Relaxed structures: amorphous Ga11Ge8Te81

A learned potential made each cell by melting and quenching, and set its density. DFT then relaxed only the atoms.

A cell of the glass (Ga8Ge7Te64), relaxed in r2SCAN-D3:
79
Lattice="14.1086 0 0 0 14.1086 0 0 0 14.1086" pbc="T T T"
Te 1.655 13.354 0.12
Ga 0.952 10.726 0.19
Te 3.17 2.296 0.299
Te 9.109 13.702 0.299
Ge 5.152 0.498 0.484
Te 1.16 5.31 0.497
Ge 8.953 11.09 0.819
Ga 12.867 4.527 1.153
Te 7.023 1.992 1.519
Te 5.067 4.04 1.466
Te 4.607 12.243 1.486
Te 11.29 10.21 1.597
Te 9.088 5.23 1.748
Te 4.07 7.789 1.658
Te 11.501 6.508 2.181
Te 12.707 0.037 2.674
Ga 1.962 6.617 2.675
Te 0.997 10.724 2.789
Te 9.897 0.184 2.873
Ge 1.833 2.781 2.91
Te 7.662 11.083 3.087
Te 13.168 2.885 3.261
Te 6.089 7.98 3.541
Te 0.064 8.235 3.517
Ga 3.852 13.136 3.845
Te 1.737 0.421 4.202
Te 9.291 9.304 4.436
Te 2.603 4.889 4.592
Te 6.173 5.378 4.636
Te 6.134 0.025 4.973
Te 12.031 10.748 5.301
Te 3.966 10.999 5.524
Te 8.776 5.596 5.626
Te 12.76 5.674 5.678
Te 10.333 1.828 5.896
Te 6.044 2.475 6.286
Te 0.143 12.224 6.394
Te 3.159 6.583 6.936
Te 8.051 10.784 6.944
Te 12.777 1.426 7.004
Ga 4.952 12.927 7.071
Te 6.032 8.456 7.196
Te 10.659 12.244 7.167
Te 3.487 2.766 7.289
Te 13.326 7.598 7.597
Te 1.927 10.567 7.619
Ge 12.774 3.948 7.65
Ge 8.168 6.98 7.831
Te 2.789 0.123 8.08
Te 8.624 1.284 8.146
Te 6.621 12.354 8.912
Te 0.952 4.117 8.987
Te 10.622 4.482 9.046
Ge 1.487 6.813 8.984
Ga 11.173 10.811 9.321
Te 7.15 5.208 9.466
Ga 11.668 6.8 9.543
Te 9.713 8.563 9.561
Te 5.454 9.239 9.819
Te 13.769 10.625 9.905
Te 10.328 0.842 10.258
Te 4.35 3.381 10.566
Te 13.834 0.524 10.803
Ge 5.81 6.916 10.984
Te 9.849 12.327 11.035
Te 2.406 13.954 11.281
Te 6.661 2.063 11.402
Te 13.559 3.381 11.397
Te 12.909 6.54 11.798
Ga 14.103 8.804 11.801
Te 3.757 5.639 12.018
Te 5.823 13.692 12.208
Te 2.353 9.157 12.781
Te 7.769 10.132 12.769
Te 9.261 5.124 13.122
Te 6.986 7.475 13.323
Te 12.581 10.634 13.26
Te 11.364 3.139 13.548
Te 13.144 0.313 13.852

A cell of the glass (Ga10Ge6Te66), relaxed in r2SCAN-D3:
82
Lattice="14.2714 0 0 0 14.2714 0 0 0 14.2714" pbc="T T T"
Te 7.859 9.728 0.065
Te 0.581 10.782 0.132
Te 8.265 14.022 0.091
Te 10.549 9.266 0.505
Te 1.093 3.806 0.723
Te 10.16 4.755 0.697
Ga 0.634 6.415 1.125
Te 5.474 1.953 1.673
Ga 11.915 1.644 1.788
Te 7.511 11.877 1.819
Te 4.434 4.506 1.975
Te 11.774 13.296 2.054
Te 9.502 2.569 2.164
Te 8.628 6.543 2.29
Te 2.469 7.765 2.355
Te 1.898 13.69 2.375
Te 12.857 6.739 2.761
Ga 3.953 0.588 3.445
Te 13.896 2.44 3.385
Ga 0.392 8.379 3.863
Te 7.237 9.128 3.911
Te 9.736 13.18 3.872
Te 3.986 10.807 3.972
Te 13.667 10.761 3.993
Te 10.006 9.567 4.114
Ga 1.609 12.091 4.386
Ga 13.474 4.797 4.455
Te 5.581 13.143 4.714
Te 8.45 5.342 4.799
Te 5.527 5.557 4.882
Te 3.289 2.325 5.298
Te 10.053 1.291 5.424
Te 7.176 1.584 5.632
Te 13.301 0.823 5.707
Te 1.463 5.189 5.733
Te 11.392 4.886 5.998
Te 4.054 9.261 6.324
Te 0.453 7.717 6.457
Ga 1.564 0.972 6.658
Te 6.794 9.102 6.764
Te 10.363 9.258 6.823
Ga 12.034 7.205 7.015
Te 1.859 12.646 6.952
Te 5.596 4.729 7.602
Te 13.055 12.534 7.618
Te 8.152 12.445 8.004
Ge 7.627 0.756 8.102
Te 8.087 5.623 8.503
Te 9.913 2.021 8.59
Te 1.885 2.275 8.911
Te 3.575 6.258 9.108
Te 5.333 1.28 9.31
Te 10.592 12.551 9.277
Te 14.011 5.18 9.456
Te 4.323 12.947 9.485
Te 11.771 6.826 9.625
Te 13.631 1.848 9.875
Te 6.287 9.547 9.943
Te 0.037 9.613 10.053
Te 13.933 13.33 10.154
Te 2.716 10.16 10.538
Te 9.105 9.201 10.559
Ga 5.213 7.349 10.835
Ge 7.121 5.829 10.975
Te 9.667 2.989 11.159
Ge 1.363 6.474 11.243
Te 8.011 13.046 11.779
Ge 5.418 12.984 11.914
Te 8.99 7.001 12.326
Te 2.204 4.077 12.428
Te 11.35 10.535 12.376
Te 10.8 0.878 12.482
Te 6.63 3.755 12.507
Ge 13.679 9.437 12.586
Te 1.839 14.111 12.697
Te 4.288 0.99 12.815
Ga 2.436 11.523 12.771
Te 13.583 6.849 13.116
Te 4.444 7.563 13.309
Ge 4.559 4.992 13.595
Te 12.865 2.332 13.706
Te 4.782 11.342 13.823

A cell of the glass (Ga8Ge6Te63), relaxed in r2SCAN-D3:
77
Lattice="13.9997 0 0 0 13.9997 0 0 0 13.9997" pbc="T T T"
Te 4.601 0.419 0.101
Te 1.606 4.185 0.433
Te 8.506 2.205 0.726
Te 10.498 10.395 0.675
Te 11.238 4.849 0.921
Te 2.511 10.363 1.182
Te 12.868 2.612 1.38
Ga 8.482 11.994 1.378
Ga 6.018 2.194 1.502
Te 1.224 6.63 1.713
Te 2.433 0.355 1.795
Te 6.215 10.777 1.873
Te 4.702 4.325 2.117
Ge 9.57 8.407 2.134
Te 12.04 12.279 2.688
Te 7.374 8.838 3.431
Te 8.372 4.566 3.469
Te 6.4 0.568 3.614
Te 1.279 9.453 3.632
Te 9.479 12.986 3.557
Te 11.443 2.205 3.739
Te 3.649 7.971 3.795
Te 0.131 5.563 4.086
Ge 5.92 5.687 4.097
Te 11.172 7.826 4.21
Te 2.129 3.52 4.335
Te 3.759 0.549 4.424
Te 13.038 0.159 4.649
Ga 7.408 2.616 5.073
Ga 9.875 5.741 5.29
Te 5.449 3.942 6.202
Te 11.857 4.213 6.164
Te 7.511 11.448 6.257
Te 0.992 2.054 6.412
Te 4.439 8.483 6.426
Te 10.816 11.5 6.514
Te 9.146 1.647 6.678
Te 4.673 11.208 6.652
Ge 11.364 8.942 6.923
Te 0.93 11.718 6.993
Te 0.034 9.109 7.161
Te 8.549 6.609 7.372
Ga 7.558 13.736 7.569
Te 5.06 0.61 7.83
Ge 7.153 4.458 8.312
Te 0.776 5.662 8.515
Te 11.71 5.916 8.548
Te 12.448 0.489 8.815
Te 1.877 3.144 8.784
Ga 10.908 12.286 8.99
Te 4.784 5.688 9.337
Te 6.481 9.787 9.263
Te 0.735 12.913 9.531
Te 8.6 13.167 9.929
Te 10.265 8.84 10.052
Te 2.497 8.924 10.258
Te 9.352 2.191 10.444
Ge 4.907 8.038 10.424
Te 12.243 10.657 10.533
Te 4.596 0.74 10.574
Te 3.691 12.095 10.638
Te 10.071 4.993 10.804
Ga 1.441 6.623 10.986
Ge 11.668 1.306 11.244
Te 8.016 9.604 11.585
Te 13.603 2.925 11.943
Te 3.118 4.905 12.081
Te 13.37 7.315 12.31
Ga 12.163 5.037 12.499
Te 4.885 11.113 12.949
Te 5.365 7.992 13.049
Te 0.402 13.595 13.136
Te 11.462 13.648 13.237
Te 7.124 5.722 13.333
Te 8.223 13.777 13.44
Te 0.417 10.781 13.501
Te 9.367 7.238 13.679

A cell of the glass (Ga8Ge7Te64), relaxed in r2SCAN-D3:
79
Lattice="14.1086 0 0 0 14.1086 0 0 0 14.1086" pbc="T T T"
Te 2.351 6.437 0.117
Te 0.495 9.535 0.531
Te 5.931 8.755 0.638
Te 3.995 2.884 0.77
Te 1.178 1.831 0.92
Ge 9.713 5.992 0.939
Te 12.268 6.567 0.95
Te 6.342 4.743 1.062
Te 4.799 12.953 1.145
Te 9.343 3.388 1.276
Te 12.133 10.241 1.64
Ga 12.474 12.856 1.769
Te 11.826 2.484 1.976
Te 6.929 0.154 2.344
Te 8.488 7.333 2.877
Ga 1.523 8.908 2.886
Te 2.558 6.475 3.005
Te 0.681 13.138 3.013
Ge 5.079 1.883 3.062
Te 10.426 13.793 3.138
Te 3.439 10.592 3.518
Te 9.309 11.288 3.566
Te 14.06 4.996 3.924
Te 5.392 8.779 4.233
Te 5.58 4.107 4.397
Te 13.34 9.2 4.359
Te 1.654 2.599 4.603
Te 3.658 0.37 4.735
Te 12.111 2.941 4.781
Te 10.392 6.84 4.805
Ge 0.143 11.677 5.108
Te 9.816 4.309 5.758
Te 10.68 10.488 5.885
Te 7.443 1.907 6.012
Ge 3.487 3.872 5.98
Ga 0.161 5.915 6.482
Te 2.349 11.34 6.536
Te 2.764 6.256 6.572
Te 12.33 12.641 6.631
Te 7.828 12.205 6.755
Ge 5.211 0.844 6.945
Te 5.26 8.683 7.024
Te 13.572 8.308 7.142
Te 7.881 9.441 7.098
Te 9.66 1.152 7.642
Te 13.473 3.864 7.854
Te 0.406 0.199 8.201
Te 7.895 5.189 8.214
Te 3.908 2.696 8.253
Te 5.75 12.868 8.459
Te 10.017 6.837 8.861
Te 1.226 11.821 9.055
Ga 8.697 2.893 9.358
Ga 11.726 4.93 9.462
Te 2.542 8.558 9.696
Te 12.158 1.053 9.857
Te 10.275 10.529 10.124
Te 6.46 2.133 10.503
Te 6.575 9.626 10.506
Te 2.722 5.965 10.808
Te 0.54 1.967 11.012
Te 10.552 3.252 11.167
Te 13.403 6.095 11.155
Te 3.66 0.002 11.311
Te 5.382 5.871 11.417
Te 4.019 9.833 11.548
Te 8.991 12.657 11.551
Te 12.408 9.902 11.686
Te 9.162 6.783 12.471
Ge 11.765 7.504 12.655
Ga 7.694 9.174 12.846
Te 2.093 12.377 12.835
Te 7.463 1.224 12.906
Ga 0.41 0.219 13.097
Te 0.017 3.778 13.104
Ga 4.966 0.666 13.45
Te 12.061 13.845 13.508
Ge 4.948 6.509 13.912
Te 8.93 11.226 13.875

A cell of the glass (Ga10Ge6Te66), relaxed in r2SCAN-D3:
82
Lattice="14.2714 0 0 0 14.2714 0 0 0 14.2714" pbc="T T T"
Ga 13.158 0.262 0.278
Te 0.705 1.997 1.246
Te 0.102 9.995 1.328
Te 9.476 11.962 1.364
Te 10.193 5.774 1.495
Te 2.883 10.419 1.61
Te 9.497 1.941 1.693
Te 2.706 13.158 1.698
Te 7.692 14.165 1.703
Te 12.739 4.137 1.808
Te 9.714 8.736 1.841
Te 13.772 7.34 1.912
Te 4.746 1.62 1.97
Ga 4.386 4.192 2.266
Te 12.437 13.56 2.576
Te 6.559 5.396 2.899
Te 2.82 7.484 3.144
Ge 0.133 0.71 3.535
Te 2.207 4.821 3.765
Te 6.297 9.574 3.973
Te 12.973 10.524 4.104
Ge 5.205 7.212 4.169
Te 10.517 5.177 4.267
Te 9.666 2.281 4.472
Te 8.9 8.846 4.477
Te 12.768 7.771 4.555
Te 6.206 13.24 4.606
Te 1.925 13.368 4.553
Te 13.74 2.642 5.074
Te 10.247 13.801 5.157
Te 4.734 1.284 5.521
Ga 2.903 5.127 6.36
Te 8.099 4.451 6.503
Te 11.762 11.367 6.538
Te 4.923 11.755 6.636
Te 4.932 6.646 6.67
Te 1.07 9.024 6.841
Ga 8.676 14.019 7.146
Ga 0.726 1.778 7.198
Ge 6.554 1.006 7.332
Te 0.539 6.332 7.321
Te 0.922 13.512 7.367
Te 3.094 2.918 7.679
Te 8.582 11.475 7.726
Te 10.945 3.255 7.803
Te 8.667 6.985 7.782
Te 12.62 9.338 8.394
Te 3.247 9.59 8.662
Te 7.001 3.161 8.812
Te 5.065 13.514 8.832
Te 13.536 3.199 8.91
Te 12.133 13.633 9.244
Te 9.761 1.201 9.313
Ge 7.045 11.908 9.796
Te 10.247 9.472 9.993
Te 0.596 6.466 10.123
Te 5.956 9.561 10.239
Te 8.433 5.937 10.312
Te 4.852 6.054 10.353
Ge 2.816 7.747 10.49
Te 11.071 5.233 10.677
Ga 10.892 11.871 10.851
Te 1.12 1.99 11.114
Ga 13.297 0.436 11.408
Te 8.618 13.07 11.634
Te 6.325 2.057 12.159
Te 3.044 0.338 12.307
Te 8.59 8.827 12.75
Ga 4.881 9.731 12.655
Te 2.438 8.879 12.774
Te 12.34 10.928 12.779
Ga 5.554 5.792 12.868
Te 0.148 12.762 12.949
Te 11.4 1.302 12.976
Te 11.656 6.787 12.992
Te 7.614 4.225 13.253
Te 13.712 5.052 13.529
Ga 8.026 11.307 13.576
Ge 4.272 2.163 13.721
Te 5.517 11.928 13.864
Te 3.396 4.688 14.035
Te 6.237 7.999 14.18

A cell of the glass (Ga8Ge6Te63), relaxed in r2SCAN-D3:
77
Lattice="13.9997 0 0 0 13.9997 0 0 0 13.9997" pbc="T T T"
Te 6.222 5.241 0.013
Te 2.385 11.897 0.172
Te 12.852 13.222 0.656
Te 6.646 7.785 0.808
Te 5.213 0.608 1.04
Ge 2.601 0.353 1.051
Te 2.041 5.624 1.058
Te 9.069 1.144 1.217
Te 10.044 4.782 1.441
Te 0.07 9.457 1.463
Te 9.329 10.807 1.806
Ga 10.574 13.164 2.027
Te 11.724 7.036 2.111
Te 3.687 3.691 2.498
Ga 13.278 0.809 2.698
Te 13.22 3.387 2.652
Te 2.349 8.566 2.892
Ga 10.28 8.937 3.428
Ga 7.928 1.562 3.5
Te 1.747 0.275 3.616
Ge 1.528 2.955 3.848
Te 6.71 3.887 3.752
Te 3.394 10.987 3.937
Te 6.501 13.425 3.874
Te 5.933 9.93 4.035
Te 13.528 11.26 4.104
Te 8.265 7.443 4.32
Te 11.718 13.51 4.5
Te 9.887 4.606 4.929
Te 4.053 6.819 5.126
Te 1.315 6.14 5.248
Te 9.807 1.731 5.359
Te 11.914 9.406 5.383
Te 8.422 12.554 5.745
Ga 5.941 3.228 6.164
Te 1.492 3.64 6.343
Te 4.583 0.995 6.455
Ge 6.11 9.643 6.666
Te 8.203 8.113 6.997
Te 0.92 12.196 7.043
Te 5.056 5.374 7.385
Te 12.28 6.679 7.446
Te 3.753 9.038 7.617
Te 10.024 4.845 7.722
Te 7.99 2.533 7.75
Te 0.243 9.728 7.944
Te 6.76 11.964 7.965
Te 10.946 12.966 8.546
Te 4.116 1.536 9.148
Te 0.042 1.534 9.305
Te 2.325 5.468 9.34
Ge 12.257 10.771 9.397
Te 1.939 13.485 9.397
Te 6.23 3.634 9.695
Te 4.118 10.931 9.72
Ga 8.917 11.644 9.693
Te 10.122 9.308 10.112
Te 12.32 6.755 10.193
Te 6.276 7.209 10.507
Ga 12.443 13.971 10.64
Ga 3.682 6.972 11.031
Te 9.584 2.718 11.114
Te 0.221 4.89 11.053
Te 7.341 0.974 11.267
Te 13.53 11.699 11.431
Te 2.534 9.305 11.452
Te 8.382 12.554 12.074
Te 6.575 9.192 12.303
Te 3.737 2.895 12.351
Te 11.435 1.272 12.644
Te 10.443 5.379 12.631
Ge 3.774 5.492 13.074
Te 10.407 9.97 13.225
Te 1.389 1.933 13.286
Te 0.463 7.646 13.26
Ge 11.66 7.601 13.505
Te 5.106 12.145 13.596
